Relaxed point defects in HgSrCs4F8 (P4/mbm)

Each is one defect in a periodic cell, named by the atoms that it adds and removes. Nearby atoms may have rearranged, and its site needn't be the most stable one. Unless it was free, the lattice is the bulk crystal's, which may come from another functional.

One interstitial Hg atom (Cs32F64Hg9Sr8, charge +2), loosely relaxed in r2SCAN:
113
Lattice="13.2105 0 0 0 13.2105 0 0 0 14.8498" pbc="T T T"
Hg 9.936 6.575 0.038
Hg 6.582 9.931 0.044
Hg 3.27 0.031 0.083
F 4.921 1.579 0.128
F 11.594 1.698 0.116
Hg 0.04 3.26 0.106
F 1.6 4.921 0.117
F 1.716 11.595 0.121
F 11.639 4.878 0.286
F 4.881 11.632 0.296
Cs 3.514 3.513 1.923
Cs 12.996 12.993 1.924
Cs 9.753 3.282 2.086
Cs 6.641 6.642 2.054
Cs 0.025 6.752 2.084
Cs 3.302 9.765 2.098
Cs 9.875 9.869 2.056
Cs 6.745 13.208 2.099
F 6.617 3.309 2.206
F 3.33 6.626 2.186
F 13.208 9.874 2.204
F 9.867 13.185 2.184
F 9.895 6.609 2.26
F 6.62 9.883 2.274
F 2.819 0.467 2.631
F 0.454 2.818 2.585
Hg 1.635 1.66 4.17
F 0.017 0.254 4.825
F 3.028 3.289 4.819
F 6.608 6.581 5.044
F 9.936 9.888 5.045
F 9.735 3.429 5.058
Cs 12.58 3.927 5.091
Cs 3.357 6.679 5.125
F 13.089 6.768 5.053
F 3.463 9.786 5.07
Cs 3.898 12.622 5.135
F 6.741 13.05 5.07
Cs 9.837 13.167 5.126
Cs 6.682 3.356 5.165
Cs 9.772 6.731 5.157
Cs 6.728 9.783 5.216
Cs 13.165 9.828 5.159
F 2.019 1.282 6.511
Sr 0.067 0.095 7.342
F 5.1 1.797 7.252
F 11.903 2.024 7.285
Sr 3.207 3.231 7.34
F 1.275 4.599 7.289
F 4.695 5.063 7.325
F 1.503 11.414 7.263
F 11.443 11.824 7.325
F 8.544 1.406 7.402
F 11.208 5.302 7.422
F 1.892 7.97 7.4
Sr 6.662 0.009 7.516
Sr 9.896 3.315 7.503
F 7.99 4.684 7.541
Sr 6.577 6.558 7.472
Sr 13.198 6.609 7.494
F 8.414 8.096 7.511
F 5.131 8.397 7.53
F 11.83 8.516 7.541
Sr 3.292 9.852 7.514
Sr 9.955 9.933 7.471
F 8.11 11.373 7.534
F 4.88 11.633 7.652
F 0.211 0.185 9.708
F 3.101 3.054 9.701
Cs 6.551 3.278 9.74
Cs 3.316 6.614 9.729
Cs 6.636 9.868 9.742
Cs 0.029 9.952 9.744
Cs 9.907 13.192 9.73
Cs 13.127 3.382 9.802
Cs 9.885 6.639 9.76
Cs 3.34 13.166 9.776
F 6.67 0.144 9.899
F 9.937 3.276 9.886
F 6.533 6.543 9.88
F 0.035 6.59 9.881
F 3.172 9.838 9.899
F 9.976 9.974 9.88
F 10.019 0.082 12.582
F 6.475 3.234 12.606
F 3.223 6.483 12.581
F 0.075 10.015 12.606
F 3.336 13.186 12.614
Cs 0.043 0.043 12.697
Cs 3.256 3.255 12.693
F 13.198 3.322 12.654
F 9.99 6.525 12.663
F 6.512 9.997 12.663
Cs 9.961 3.306 12.796
Cs 6.636 6.625 12.783
Cs 13.209 6.556 12.797
Cs 9.895 9.877 12.782
Cs 3.311 9.973 12.795
Cs 6.545 13.203 12.795
F 5.011 5.01 14.748
F 11.51 11.506 14.742
Hg 9.903 0.002 14.788
F 1.661 1.646 14.823
F 8.249 1.644 14.821
Hg 6.602 3.29 14.811
F 8.276 4.932 14.841
Hg 3.3 6.607 14.789
F 11.579 8.235 14.84
F 1.665 8.264 14.82
F 4.939 8.28 14.827
F 8.26 8.255 14.811
Hg 0.012 9.907 14.812
F 8.238 11.565 14.824

One interstitial Hg atom (Cs32F64Hg9Sr8, charge +1, atomic moments summing to 0.8 μB), loosely relaxed in r2SCAN:
113
Lattice="13.2105 0 0 0 13.2105 0 0 0 14.8498" pbc="T T T"
Hg 9.926 6.584 0.015
Hg 6.583 9.928 0.019
Hg 3.275 0.026 0.113
F 4.951 1.612 0.082
F 11.55 1.683 0.076
Hg 0.021 3.279 0.113
F 1.621 4.956 0.075
F 1.692 11.557 0.083
F 11.598 4.911 0.247
F 4.903 11.607 0.272
Cs 3.476 3.486 1.935
Cs 13.024 13.034 1.936
Cs 6.712 0.014 2.092
Cs 9.795 3.271 2.08
Cs 6.635 6.634 2.051
Cs 0.032 6.71 2.079
Cs 3.288 9.797 2.092
Cs 9.877 9.877 2.052
F 6.649 3.317 2.209
F 3.33 6.66 2.201
F 13.197 9.853 2.211
F 9.841 13.182 2.202
F 9.85 6.656 2.252
F 6.661 9.847 2.259
F 2.997 0.305 2.438
F 0.257 3.038 2.406
Hg 1.629 1.674 4.143
F 13.074 0.024 4.876
F 3.289 3.432 4.877
Cs 6.635 3.393 5.135
F 9.718 3.475 5.056
Cs 12.614 3.889 5.052
Cs 3.399 6.639 5.124
F 6.622 6.586 5.066
Cs 9.788 6.719 5.147
F 13.032 6.79 5.053
F 3.525 9.79 5.068
F 9.927 9.884 5.068
Cs 13.12 9.875 5.139
Cs 3.836 12.677 5.128
F 6.724 12.988 5.07
Cs 9.873 13.117 5.125
Cs 6.726 9.785 5.203
F 2.098 1.2 6.887
Sr 0.051 0.058 7.32
F 5.189 1.865 7.317
F 11.877 1.992 7.317
Sr 3.243 3.246 7.319
F 1.308 4.63 7.314
F 1.432 11.324 7.315
F 8.544 1.382 7.391
F 4.714 5.111 7.425
F 11.249 5.262 7.4
F 1.917 7.968 7.389
F 11.394 11.803 7.424
Sr 6.639 0.005 7.499
Sr 9.895 3.299 7.489
Sr 0.002 6.615 7.486
Sr 6.591 6.571 7.501
F 8.427 8.087 7.49
F 5.147 8.425 7.529
F 11.814 8.507 7.549
Sr 3.293 9.875 7.497
Sr 9.943 9.922 7.502
F 8.088 11.36 7.533
F 8.002 4.696 7.55
F 4.861 11.65 7.693
Cs 3.271 0.033 9.732
F 0.215 0.172 9.723
F 3.129 3.082 9.723
Cs 6.536 3.267 9.734
Cs 3.322 6.627 9.735
Cs 0.037 9.97 9.731
Cs 9.886 13.189 9.733
Cs 13.182 3.329 9.774
Cs 9.914 6.6 9.768
Cs 6.644 9.862 9.754
F 6.73 0.18 9.886
F 9.956 3.304 9.877
F 6.565 6.624 9.895
F 13.208 6.559 9.874
F 3.128 9.783 9.884
F 9.892 9.947 9.897
F 10.053 0.045 12.577
F 6.459 3.263 12.586
F 3.251 6.453 12.577
F 10.002 6.507 12.64
F 0.034 10.048 12.587
F 6.485 10.022 12.643
F 3.352 13.165 12.648
Cs 0.027 0.035 12.715
Cs 3.264 3.272 12.715
F 13.169 3.347 12.672
Cs 9.988 3.3 12.793
Cs 0 6.525 12.791
Cs 6.619 6.603 12.783
Cs 9.914 9.894 12.786
Cs 3.305 9.999 12.794
Cs 6.516 13.205 12.792
Hg 9.903 0 14.798
F 1.654 1.649 14.75
F 8.248 1.644 14.803
Hg 6.603 3.296 14.807
F 8.282 4.928 14.831
F 5.018 5.017 14.787
Hg 3.302 6.607 14.797
F 11.582 8.231 14.832
F 1.661 8.265 14.803
F 4.935 8.28 14.822
F 8.256 8.258 14.788
Hg 0.005 9.907 14.808
F 11.497 11.495 14.792
F 8.233 11.573 14.822

F in place of one Cs atom (Cs31F65Hg8Sr8, charge -2), relaxed in r2SCAN:
112
Lattice="13.2105 0 0 0 13.2105 0 0 0 14.8498" pbc="T T T"
F 4.966 1.629 0.007
Hg 0.014 3.286 0.009
F 4.957 8.256 0.003
F 8.252 8.262 0.016
Hg 6.611 9.902 0.034
F 1.675 11.54 0.003
Hg 3.314 13.197 0.025
F 4.963 11.548 0.068
Cs 6.635 0.029 2.1
Cs 9.989 3.296 2.117
Cs 0.006 6.52 2.117
Cs 6.554 6.55 2.085
Cs 3.272 9.877 2.099
Cs 9.959 9.96 2.087
Cs 13.207 0.042 2.158
F 0.037 3.263 2.179
Cs 3.258 3.306 2.161
F 6.626 3.28 2.229
F 3.342 6.622 2.214
F 9.947 6.566 2.195
F 0.018 9.883 2.23
F 9.88 13.177 2.215
F 6.633 9.887 2.287
F 3.302 13.203 2.285
F 9.604 3.129 4.92
F 0.187 6.884 4.919
F 3.731 3.522 4.994
F 6.585 6.639 5.018
Cs 9.629 6.885 4.995
F 9.878 9.937 5.02
F 3.398 9.959 5.019
F 12.996 12.797 4.992
F 6.558 13.125 5.019
Cs 9.866 0.044 5.164
Cs 6.682 3.265 5.24
Cs 3.264 6.646 5.164
Cs 0.041 9.829 5.239
Cs 6.584 9.926 5.212
Cs 3.395 13.125 5.209
F 12.626 3.887 7.231
F 10.704 5.812 7.202
F 1.926 1.377 7.265
Sr 10.196 3.432 7.272
Sr 13.082 6.316 7.272
F 8.144 8.371 7.326
Sr 6.656 0.036 7.443
Sr 13.18 0.073 7.351
F 11.192 1.277 7.446
F 4.958 1.66 7.449
Sr 3.231 3.334 7.352
F 8.11 4.719 7.435
F 2.026 5.321 7.444
F 4.905 8.159 7.436
F 11.795 8.407 7.436
Sr 3.27 9.858 7.442
F 1.644 11.553 7.443
F 8.353 11.611 7.432
F 8.299 1.73 7.488
Sr 6.63 6.536 7.457
F 1.572 8.218 7.486
Sr 9.977 9.886 7.458
F 5.023 11.492 7.464
F 5.016 4.855 7.807
F 11.658 11.5 7.802
Cs 3.274 0.03 9.618
Cs 9.862 0.068 9.647
Cs 6.772 3.234 9.611
Cs 3.237 6.651 9.645
Cs 0.067 9.75 9.611
Cs 9.88 6.634 9.714
Cs 6.636 9.88 9.661
F 0.186 0.186 9.814
F 3.118 3.118 9.813
Cs 0.097 3.205 9.802
F 10.044 3.384 9.786
F 13.128 6.462 9.786
F 6.669 0 9.864
F 6.772 6.791 9.867
F 3.302 9.844 9.863
F 9.727 9.755 9.868
F 6.609 3.279 12.594
F 3.34 6.594 12.571
F 9.888 6.625 12.608
F 0.015 9.896 12.593
F 6.582 9.928 12.622
F 3.361 13.159 12.604
F 9.926 13.18 12.571
Cs 3.342 3.268 12.73
Cs 9.924 3.309 12.726
F 13.191 3.307 12.666
Cs 6.606 6.611 12.749
Cs 13.202 6.59 12.724
Cs 0.033 13.172 12.733
Cs 3.329 9.919 12.763
Cs 9.901 9.903 12.751
Cs 6.592 13.189 12.763
F 1.686 1.616 14.787
F 8.273 1.643 14.816
F 11.562 1.613 14.807
Hg 6.616 3.288 14.843
F 1.689 4.946 14.795
F 4.951 4.93 14.839
F 8.236 4.962 14.821
F 11.557 4.956 14.775
Hg 3.31 6.593 14.817
Hg 9.909 6.602 14.831
F 1.661 8.24 14.817
F 11.547 8.276 14.827
Hg 0.012 9.894 14.843
F 8.262 11.55 14.846
F 11.579 11.556 14.839
Hg 9.918 13.201 14.818

F in place of one Sr atom (Cs32F65Hg8Sr7, charge -1), relaxed in r2SCAN:
112
Lattice="13.2105 0 0 0 13.2105 0 0 0 14.8498" pbc="T T T"
F 4.939 1.646 0.042
F 8.238 1.66 0.021
F 11.523 1.674 0.044
Hg 6.592 3.309 0.013
Hg 13.206 3.308 0.038
F 4.937 4.947 0.017
F 1.644 4.952 0.042
F 8.247 4.962 -0.001
F 11.55 4.952 0.008
Hg 3.298 6.603 0.013
Hg 9.898 6.607 0.002
F 1.632 8.234 0.028
F 8.263 8.269 0.011
F 11.546 8.252 0.023
Hg 13.201 9.887 0.009
F 1.668 11.52 0.037
F 11.517 11.531 0.009
F 4.953 11.557 0.001
Hg 3.3 13.2 0.03
F 1.669 1.669 0.074
Cs 13.181 13.189 1.937
Cs 6.562 0.009 2.102
Cs 3.284 3.287 2.126
Cs 9.906 3.315 2.098
Cs 6.594 6.621 2.099
Cs 13.191 6.575 2.114
Cs 3.317 9.901 2.087
Cs 9.904 9.916 2.085
F 9.891 0.007 2.242
F 9.915 6.574 2.244
F 6.581 9.923 2.227
F 6.594 3.307 2.251
F 13.187 3.261 2.295
F 3.326 6.626 2.25
F -0.001 9.943 2.255
F 3.258 13.176 2.288
F 0.075 0.044 4.764
F 6.643 0.032 5.042
F 9.765 3.252 5.02
F 3.359 3.464 5.029
F 6.671 6.58 5.031
F 0.049 6.697 5.031
F 3.367 9.814 5.016
F 9.701 9.761 4.97
Cs 6.571 3.319 5.132
Cs 3.23 6.562 5.117
Cs 9.857 6.582 5.113
Cs 6.582 10.023 5.097
Cs 9.72 0.153 5.171
Cs 0.237 9.797 5.194
Cs 0.022 3.054 5.398
Cs 3.09 13.126 5.362
F 12.442 12.508 5.996
F 11.515 11.727 7.238
F 11.276 5.222 7.333
F 8.124 11.426 7.325
F 1.836 1.58 7.368
F 5.204 1.935 7.411
F 7.909 4.655 7.411
F 1.906 7.98 7.394
F 11.847 8.565 7.383
F 5.442 8.673 7.44
Sr 9.901 9.881 7.351
F 1.597 11.331 7.377
F 4.743 11.765 7.431
Sr 6.575 0.019 7.486
F 8.43 1.459 7.534
F 11.621 1.804 7.483
Sr 9.872 3.322 7.456
Sr 3.327 3.363 7.455
F 1.384 4.727 7.506
F 4.601 5.39 7.477
Sr 6.622 6.63 7.462
Sr 13.182 6.61 7.463
F 8.622 7.927 7.514
Sr 3.368 9.836 7.457
Cs 2.858 13.086 9.533
Cs 10.277 0.059 9.585
Cs 0.109 2.798 9.58
Cs -0.001 10.197 9.594
Cs 6.628 3.274 9.746
Cs 6.66 10.052 9.734
F 9.986 10.111 9.746
Cs 9.951 6.546 9.755
Cs 3.138 6.569 9.776
F 3.347 3.409 9.874
F 9.799 3.444 9.874
F 6.737 6.565 9.874
F 13.193 6.743 9.863
F 3.378 9.823 9.869
F 6.601 13.147 9.879
F 13.185 13.109 10.201
F 9.915 0.029 12.598
F 0.009 3.269 12.639
F 6.58 3.29 12.628
F 3.301 6.613 12.631
F 9.915 6.645 12.614
F 6.639 9.889 12.594
F 13.195 9.893 12.619
F 3.262 13.207 12.632
Cs 9.941 9.948 12.715
Cs 6.577 0.02 12.752
Cs 3.282 3.263 12.774
Cs 9.927 3.283 12.767
Cs 6.594 6.611 12.763
Cs 13.193 6.601 12.757
Cs 3.274 9.918 12.763
Cs 0.001 13.206 12.895
Hg 9.878 0.006 14.839
F 4.946 8.268 14.847
Hg 6.606 9.908 14.833
F 8.241 11.567 14.842

F in place of one Sr atom (Cs32F65Hg8Sr7, charge -3), relaxed in r2SCAN:
112
Lattice="13.2105 0 0 0 13.2105 0 0 0 14.8498" pbc="T T T"
F 1.713 1.724 0.003
F 8.243 1.673 0.019
F 1.634 4.977 0.013
F 1.619 8.218 0.033
F 8.25 8.276 0.001
Hg 13.192 9.895 0.046
F 8.22 11.561 0.047
F 4.989 1.701 0.234
F 11.537 8.216 0.246
Cs 0.037 0.017 1.873
Cs 3.277 3.346 2.095
Cs 9.919 3.323 2.051
Cs 0 6.519 2.117
Cs 6.617 6.607 2.074
Cs 3.292 9.932 2.071
Cs 9.873 9.97 2.073
Cs 6.585 13.186 2.087
F 9.912 0.021 2.218
F 13.2 3.323 2.166
F 6.698 3.478 2.21
F 9.79 6.465 2.205
F 3.295 6.586 2.235
F 6.525 9.924 2.188
F 3.293 13.102 2.198
F 0.042 10.018 2.266
F 0.152 0.098 4.559
F 9.705 3.522 4.937
F 9.593 9.797 4.897
F 6.274 13.179 4.947
F 3.372 3.524 5.013
F 0.08 6.222 4.982
F 6.629 6.4 4.976
F 3.288 9.896 5.022
Cs 6.536 10.103 5.043
Cs 6.602 3.258 5.058
Cs 9.887 6.637 5.066
Cs 3.273 6.66 5.115
Cs 10.483 0.222 5.194
Cs 0.233 3.035 5.204
Cs 0.088 10.443 5.31
Cs 3.001 13.148 5.337
F 11.752 8.493 7.019
F 8.471 1.423 7.127
F 5.332 8.569 7.087
F 11.687 2.002 7.164
F 11.336 11.7 7.23
Sr 6.577 0.032 7.337
F 1.829 8.012 7.311
Sr 9.873 9.907 7.29
F 1.867 1.597 7.436
F 5.198 1.952 7.383
Sr 3.326 3.393 7.44
Sr 9.83 3.365 7.362
F 7.775 4.564 7.416
F 11.12 5.347 7.45
Sr 6.588 6.602 7.402
Sr 13.133 6.604 7.372
F 8.536 7.941 7.399
F 8.011 11.364 7.379
F 4.538 5.436 7.521
Sr 3.345 9.822 7.491
F 1.699 11.458 7.475
F 4.828 11.679 7.524
F 1.378 4.744 7.592
Cs 13.187 2.722 9.474
Cs 13.006 10.618 9.52
Cs 9.814 13.2 9.502
Cs 3.258 0.087 9.592
Cs 6.667 9.845 9.621
Cs 6.574 3.264 9.735
Cs 9.937 6.735 9.728
F 9.804 9.855 9.731
F 6.617 0.152 9.765
F 9.687 3.214 9.776
Cs 2.934 6.478 9.754
F 6.82 6.641 9.817
F 13.054 6.735 9.79
F 3.814 9.235 9.774
F 3.47 3.356 9.858
F 12.395 0.182 10.279
F 1.804 11.597 11.117
F 0.026 3.363 12.54
F 6.707 9.865 12.539
F 6.558 3.264 12.592
F 3.286 6.568 12.597
F 9.953 6.768 12.583
Cs 3.249 9.843 12.604
F 9.674 13.204 12.604
Cs 6.598 0.031 12.717
F 3.611 0.407 12.671
Cs 9.956 3.196 12.656
Cs 6.575 6.643 12.697
Cs 13.147 6.64 12.714
F 12.925 9.678 12.728
Cs 9.906 9.965 12.706
Cs 3.3 3.356 12.756
Cs 0.126 13.118 12.777
F 8.276 4.956 14.643
F 4.968 11.548 14.75
Hg 3.339 0.017 14.819
Hg 9.881 0.007 14.825
F 11.514 1.686 14.783
Hg 6.61 3.332 14.826
Hg 13.206 3.306 14.767
F 11.533 4.943 14.764
F 4.951 4.984 14.838
Hg 3.288 6.621 14.835
Hg 9.898 6.613 14.817
F 4.979 8.219 14.841
Hg 6.586 9.903 14.782
F 1.737 11.491 14.828
F 11.501 11.544 14.835

F in place of one Sr atom (Cs32F65Hg8Sr7, charge -2, atomic moments summing to 0.9 μB), relaxed in r2SCAN:
112
Lattice="13.2105 0 0 0 13.2105 0 0 0 14.8498" pbc="T T T"
F 11.438 1.692 0.012
Hg 6.566 3.293 0.045
Hg 13.163 3.296 0.043
F 1.628 4.933 0.013
F 4.904 4.917 0.007
F 8.227 4.927 0.014
Hg 9.864 6.581 0.034
F 11.519 8.216 0.002
Hg 6.567 9.871 0.015
F 1.652 11.489 0.007
F 1.614 1.623 0.147
F 8.203 1.639 0.058
F 4.912 1.664 0.091
Hg 3.271 6.577 0.051
F 1.618 8.224 0.09
F 4.917 8.228 0.086
Hg 3.287 13.184 0.061
F 8.21 8.222 0.168
Cs 12.978 13.074 1.83
Cs 13.147 6.596 2.143
Cs 3.282 9.922 2.125
Cs 9.872 9.92 2.109
Cs 6.608 13.161 2.127
Cs 3.177 3.224 2.188
Cs 9.905 3.276 2.156
Cs 6.554 6.558 2.158
F 13.062 9.945 2.212
F 9.815 13.07 2.193
F 6.635 3.366 2.281
F 13.039 3.476 2.255
F 3.328 6.528 2.289
F 9.942 6.482 2.279
F 6.571 10.012 2.26
F 3.562 13.026 2.263
F 1.115 0.782 4.054
F 12.623 0.025 4.658
F 3.621 3.399 5.001
F 6.811 6.832 5.047
F 13.204 6.85 5.032
F 3.414 9.714 5.017
F 6.7 0.024 5.126
Cs 6.625 3.115 5.105
F 9.787 3.075 5.102
Cs 3.115 6.603 5.131
Cs 9.915 6.73 5.14
F 9.76 9.786 5.053
Cs 6.588 9.961 5.168
Cs 13.172 10.263 5.327
Cs 9.864 13.174 5.332
Cs 3.395 13.193 5.387
Cs 13.081 2.903 5.452
F 1.438 4.744 7.245
F 7.78 4.559 7.319
F 11.213 5.256 7.313
F 1.696 11.435 7.318
F 11.399 11.615 7.312
F 1.899 1.611 7.416
F 5.195 1.869 7.446
Sr 3.37 3.385 7.39
F 4.588 5.419 7.367
Sr 13.186 6.577 7.433
Sr 3.356 9.833 7.433
F 4.879 11.639 7.438
Sr 9.811 3.353 7.525
Sr 6.622 6.598 7.454
F 1.854 8.016 7.54
F 11.82 8.489 7.541
F 5.349 8.566 7.504
Sr 9.901 9.855 7.486
F 8.053 11.321 7.477
Sr 6.625 13.202 7.578
F 8.512 1.38 7.717
F 8.6 7.876 7.662
F 11.631 1.951 7.756
Cs 0.044 10.357 9.504
Cs 2.997 13.145 9.524
Cs 0.274 2.939 9.634
Cs 10.502 13.2 9.56
Cs 6.553 3.32 9.768
F 3.397 3.468 9.831
F 0.001 6.306 9.839
Cs 3.267 6.59 9.759
Cs 10.139 6.651 9.813
Cs 6.54 9.996 9.761
F 9.606 3.701 9.905
F 6.423 6.459 9.866
F 3.359 9.872 9.86
F 10.02 9.991 9.887
F 6.301 13.1 9.934
F 0.155 13.185 10.236
F 9.863 0.118 12.561
F 6.549 3.251 12.646
F 9.741 6.695 12.644
F 6.605 9.699 12.625
F 0.065 9.789 12.583
F 3.23 0.1 12.674
F 0.065 3.209 12.662
Cs 0.034 6.573 12.741
F 3.244 6.636 12.654
Cs 9.83 9.846 12.743
Cs 6.52 0.047 12.759
Cs 3.263 3.258 12.79
Cs 9.847 3.29 12.75
Cs 6.567 6.568 12.777
Cs 3.249 9.868 12.765
Cs 0.013 0.02 12.925
F 11.52 4.963 14.714
F 11.419 11.445 14.692
F 4.933 11.517 14.725
Hg 13.166 9.865 14.818
F 8.184 11.545 14.753
Hg 9.836 13.19 14.791

F in place of one Hg atom (Cs32F65Hg7Sr8, charge -1), loosely relaxed in r2SCAN:
112
Lattice="13.2105 0 0 0 13.2105 0 0 0 14.8498" pbc="T T T"
F 1.814 1.536 0.019
Hg 6.635 3.322 0.03
F 1.91 4.964 0.015
F 8.237 5.045 0.02
Hg 9.722 6.825 0.008
F 4.913 8.29 0.002
F 8.179 8.325 0.007
F 11.437 8.343 0.01
Hg 6.532 9.964 0.003
F 1.668 11.52 0.023
F 11.491 11.508 0.014
F 4.909 11.586 0.004
F 8.219 11.604 0.031
Hg 3.331 13.185 0.012
F 8.288 1.682 0.052
Cs 0.036 0.274 2.008
Cs 10.33 3.215 1.996
Cs 0.097 6.16 1.998
Cs 6.594 0.09 2.122
Cs 3.103 3.249 2.052
Cs 6.512 6.564 2.13
Cs 3.201 9.885 2.101
Cs 9.951 9.994 2.146
F 13.185 9.93 2.21
F 6.57 9.952 2.192
F 6.547 3.319 2.26
F 3.357 6.721 2.291
F 9.682 6.83 2.258
F 3.425 13.133 2.301
F 9.852 13.18 2.284
F 0.088 3.231 2.732
F 3.415 3.255 5.03
F 9.881 3.327 5.014
F 13.195 6.628 5.003
F 6.625 6.662 5.021
F 3.332 9.874 5.017
F 9.854 9.886 5.02
F 0.054 13.116 5.007
F 6.652 13.152 5.018
Cs 9.914 0.028 5.138
Cs 3.244 0.052 5.118
Cs 6.6 3.299 5.1
Cs 9.947 6.549 5.074
Cs 3.28 6.587 5.133
Cs 0.011 9.895 5.079
Cs 6.599 9.909 5.056
Cs 13.201 3.297 5.389
F 11.581 1.672 7.4
F 5.214 1.868 7.397
Sr 3.355 3.304 7.428
Sr 9.859 3.297 7.422
F 7.975 4.693 7.433
F 1.596 4.89 7.433
F 11.416 5.089 7.385
F 4.749 5.207 7.39
Sr 0.003 6.643 7.415
Sr 6.629 6.635 7.43
F 8.653 7.861 7.43
F 1.9 8.037 7.443
F 11.832 8.535 7.437
F 5.286 8.585 7.43
Sr 3.327 9.911 7.43
Sr 9.887 9.877 7.422
F 7.935 11.215 7.437
F 1.408 11.285 7.412
F 11.31 11.754 7.38
F 4.6 11.899 7.415
Sr 6.594 13.166 7.425
Sr 13.202 13.157 7.412
F 8.456 1.404 7.459
F 1.735 1.563 7.456
Cs 13.13 3.321 9.44
Cs 3.255 0.058 9.743
Cs 3.275 6.537 9.72
Cs 9.957 13.201 9.704
F 3.577 3.289 9.816
Cs 6.609 3.281 9.752
F 9.95 3.358 9.834
Cs 9.979 6.564 9.774
F 13.156 6.55 9.823
F 6.601 6.651 9.833
Cs 0.02 9.908 9.775
F 3.336 9.927 9.84
Cs 6.584 9.917 9.8
F 9.879 9.922 9.828
F 13.189 13.047 9.812
F 6.571 13.157 9.834
F 0.51 3.104 12.002
F 3.412 6.716 12.547
F 9.682 13.152 12.545
F 6.753 3.295 12.637
F 9.639 6.812 12.604
F 13.185 10.031 12.638
F 3.418 13.102 12.57
Cs 6.586 0.064 12.743
Cs 6.524 6.575 12.723
F 6.596 9.96 12.663
Cs 9.953 9.989 12.714
Cs 0.102 0.316 12.787
Cs 3.259 3.237 12.822
Cs 9.984 3.228 12.83
Cs 0.106 5.904 12.813
Cs 3.187 9.888 12.755
F 12.268 3.672 14.631
F 11.431 1.376 14.753
F 5.029 1.627 14.848
F 5.04 4.991 14.837
F 11.192 5.353 14.826
Hg 3.338 6.636 14.84
F 1.583 8.209 14.844
Hg 13.191 9.9 14.844
Hg 9.845 13.131 14.837

F in place of one Hg atom (Cs32F65Hg7Sr8, charge -3), relaxed in r2SCAN:
112
Lattice="13.2105 0 0 0 13.2105 0 0 0 14.8498" pbc="T T T"
Hg 3.29 0 0.027
F 4.98 4.989 0.012
F 11.41 4.996 0.023
Hg 3.3 6.636 0.014
Hg 9.894 6.609 0.035
Hg 13.19 9.913 0.028
F 8.227 11.545 0.012
F 11.388 1.542 0.103
F 8.164 1.621 0.095
Hg 6.569 3.308 0.058
F 8.244 8.241 0.076
F 1.659 8.309 0.083
Hg 6.577 9.897 0.072
F 4.913 11.549 0.113
F 11.504 11.526 0.085
Hg 9.842 13.179 0.06
F 8.219 4.942 0.181
F 1.629 11.567 0.181
F 4.935 8.274 0.269
Cs 0.033 0.326 2.027
Cs 3.019 3.315 1.982
Cs 0.03 6.304 1.952
Cs 6.552 0.03 2.127
Cs 10.214 3.311 2.072
Cs 6.579 6.552 2.147
Cs 3.226 9.927 2.149
Cs 9.94 9.888 2.108
F 3.347 0.034 2.336
F 6.376 3.293 2.314
F 3.263 6.577 2.34
F 9.857 6.726 2.337
F 13.156 9.793 2.291
F 6.639 9.943 2.304
F 9.721 13.091 2.361
F 0.015 3.287 2.664
F 9.686 3.576 5.001
F 9.71 9.97 5.035
F 6.636 12.945 5.05
F 0.19 12.98 5.001
Cs 6.564 3.441 5.121
F 0.024 6.53 5.101
F 6.409 6.575 5.096
Cs 10.096 6.608 5.131
Cs 0.139 9.874 5.106
Cs 6.588 9.874 5.123
F 3.298 10.038 5.087
Cs 3.316 0.121 5.157
F 3.259 3.368 5.176
Cs 3.242 6.45 5.198
Cs 9.795 13.08 5.152
Cs 0.123 3.385 5.331
F 11.573 1.677 7.12
F 5.197 1.867 7.111
F 11.78 8.481 7.156
F 8.418 1.421 7.338
F 1.726 1.52 7.448
Sr 9.86 3.292 7.368
F 8.585 7.879 7.372
F 1.876 8.072 7.413
Sr 9.869 9.85 7.437
F 11.299 11.72 7.442
Sr 13.168 13.157 7.372
F 8.01 4.74 7.547
F 1.613 4.89 7.468
F 11.466 5.03 7.49
Sr 6.592 6.627 7.501
F 5.257 8.588 7.484
Sr 3.308 9.932 7.488
F 7.947 11.242 7.472
F 4.584 11.909 7.549
Sr 6.561 13.18 7.452
Sr 3.342 3.261 7.643
F 4.785 5.133 7.635
Sr 0.01 6.633 7.55
F 1.37 11.285 7.603
Cs 13.117 3.192 9.569
Cs 9.921 0.046 9.753
F 3.889 2.526 9.839
Cs 6.708 3.134 9.773
F 9.801 3.184 9.773
Cs 9.827 6.468 9.784
Cs 3.387 6.774 9.835
F 12.716 7.059 9.835
Cs 6.593 9.944 9.847
F 9.86 9.88 9.846
Cs 13.024 9.964 9.82
Cs 3.003 13.029 9.84
F 6.819 13.186 9.847
F 13.075 13.192 9.786
F 6.666 6.829 9.897
F 3.396 9.932 9.898
F 1.823 4.775 10.746
F 12.57 3.005 12.147
F 6.635 3.343 12.632
F 9.698 6.664 12.597
F 0.022 10.201 12.643
F 3.486 13.008 12.601
F 9.758 13.1 12.592
Cs 3.229 3.271 12.705
Cs 13.166 5.912 12.656
F 3.679 7.005 12.652
F 6.581 9.913 12.688
Cs 6.578 0.009 12.801
Cs 6.624 6.586 12.846
Cs 9.915 9.892 12.815
Cs 13.073 0.283 12.885
Cs 9.905 3.241 12.9
Cs 3.233 9.947 12.868
F 1.747 1.588 14.749
F 4.988 1.613 14.847
F 1.79 5.015 14.751
F 11.528 8.286 14.822
